Relaxed crystal structures

CuZn2GaSe4 (I-42m), relaxed in r2SCAN:
{"group": "I-42m", "cell": {"a": 5.64, "c": 11.194}, "sites": [["Cu", "2a", 0, 0, 0], ["Zn", "4d", 0, 0.5, 0.25], ["Ga", "2b", 0, 0, 0.5], ["Se", "8i", 0.2491, 0.2491, 0.1225]]}

Cd2Zn2Te3Se (C2), relaxed in r2SCAN:
{"group": "C2", "cell": {"a": 13.769, "b": 6.25, "c": 6.241, "beta": 116.43}, "sites": [["Cd", "4c", 0.121, 0, 0.8608], ["Zn", "4c", 0.1199, 0.4766, 0.3824], ["Te", "2a", 0, 0.7116, 0], ["Te", "4c", 0.2501, 0.236, 0.2747], ["Se", "2b", 0, 0.2621, 0.5]]}

Zn5Se4S (R3m), relaxed in r2SCAN:
{"group": "R3m", "cell": {"a": 3.969, "c": 48.618}, "sites": [["Zn", "3a", 0, 0, 0], ["Zn", "3a", 0, 0, 0.1978], ["Zn", "3a", 0, 0, 0.3956], ["Zn", "3a", 0, 0, 0.5989], ["Zn", "3a", 0, 0, 0.7968], ["Se", "3a", 0, 0, 0.1474], ["Se", "3a", 0, 0, 0.5484], ["Se", "3a", 0, 0, 0.7464], ["Se", "3a", 0, 0, 0.9495], ["S", "3a", 0, 0, 0.3476]]}

CuZn3InS5 (P1), relaxed in r2SCAN:
{"group": "P1", "cell": {"a": 6.32, "b": 6.654, "c": 10.175, "alpha": 109.09, "beta": 90.02, "gamma": 89.98}, "sites": [["Cu", "1a", 0, 0, 0], ["Cu", "1a", 0.4991, 0.8714, 0.3975], ["Zn", "1a", 0.003, 0.2025, 0.4015], ["Zn", "1a", 0.4971, 0.265, 0.2068], ["Zn", "1a", 0.4958, 0.4629, 0.5893], ["Zn", "1a", 0.4991, 0.6701, 0.002], ["Zn", "1a", 0.9907, 0.4022, 0.7946], ["Zn", "1a", 0.9972, 0.7993, 0.5979], ["In", "1a", 0.4992, 0.0617, 0.7995], ["In", "1a", 0.998, 0.5983, 0.1998], ["S", "1a", 0.3625, 0.999, 0.0098], ["S", "1a", 0.366, 0.4145, 0.7973], ["S", "1a", 0.3674, 0.791, 0.5871], ["S", "1a", 0.3693, 0.1956, 0.3999], ["S", "1a", 0.3906, 0.6004, 0.2008], ["S", "1a", 0.8621, 0.8796, 0.4075], ["S", "1a", 0.8675, 0.2477, 0.1984], ["S", "1a", 0.868, 0.6715, 0.9897], ["S", "1a", 0.8672, 0.4695, 0.5975], ["S", "1a", 0.8913, 0.0675, 0.8014]]}

CuZn3InS5 (P1), relaxed in r2SCAN:
{"group": "P1", "cell": {"a": 5.444, "b": 6.665, "c": 6.675, "alpha": 80.53, "beta": 65.95, "gamma": 65.95}, "sites": [["Cu", "1a", 0, 0, 0], ["In", "1a", 0.8082, 0.598, 0.7995], ["Zn", "1a", 0.605, 0.1909, 0.588], ["Zn", "1a", 0.4005, 0.8087, 0.3908], ["Zn", "1a", 0.219, 0.3884, 0.1948], ["S", "1a", 0.1737, 0.2796, 0.8997], ["S", "1a", 0.9623, 0.9135, 0.6951], ["S", "1a", 0.7515, 0.4949, 0.4816], ["S", "1a", 0.5614, 0.0949, 0.2912], ["S", "1a", 0.3312, 0.7038, 0.1064]]}

Cd2Zn2Te3Se (Cmm2), relaxed in r2SCAN:
{"group": "Cmm2", "cell": {"a": 8.789, "b": 8.742, "c": 6.282}, "sites": [["Cd", "4d", 0.2415, 0, 0.25], ["Zn", "4e", 0, 0.2398, 0.768], ["Se", "2a", 0, 0, 0.9882], ["Te", "2b", 0, 0.5, 0.9902], ["Te", "4c", 0.25, 0.25, 0.5312]]}
